Relaxed crystal structures

LiC2N3 (Cmc21), relaxed in r2SCAN:
{"group": "Cmc2_1", "cell": {"a": 7.779, "b": 4.628, "c": 4.107}, "sites": [["Li", "4a", 0, 0.6576, 0.285], ["C", "8b", 0.1673, 0.1538, 0.3194], ["N", "8b", 0.2041, 0.1354, 0.6777], ["N", "4a", 0, 0.2575, 0.2398]]}

C3N4 (P63/m), relaxed in r2SCAN:
{"group": "P6_3/m", "cell": {"a": 6.415, "c": 2.411}, "sites": [["C", "6h", 0.1784, 0.7732, 0.25], ["N", "6h", 0.33, 0.0334, 0.25], ["N", "2c", "1/3", "2/3", 0.25]]}

LiBC4N4 (P-43m), relaxed in r2SCAN:
{"group": "P-43m", "cell": {"a": 5.571}, "sites": [["B", "1a", 0, 0, 0], ["Li", "1b", 0.5, 0.5, 0.5], ["N", "4e", 0.1567, 0.1567, 0.1567], ["C", "4e", 0.277, 0.277, 0.277]]}

LiBC2N4 (Pc), relaxed in r2SCAN:
{"group": "Pn", "cell": {"a": 4.178, "b": 4.409, "c": 5.276, "beta": 90.07}, "sites": [["B", "2a", 0.998, 0.8416, 0.625], ["Li", "2a", 0.9813, 0.3374, 0.8739], ["C", "2a", -0.0021, 0.8316, 0.1197], ["C", "2a", -0.0049, 0.3085, 0.3716], ["N", "2a", 0.3523, 0.8421, 0.0882], ["N", "2a", 0.3487, 0.2734, 0.3806], ["N", "2a", 0.3687, 0.8617, 0.6561], ["N", "2a", 0.4166, 0.3599, 0.8628]]}
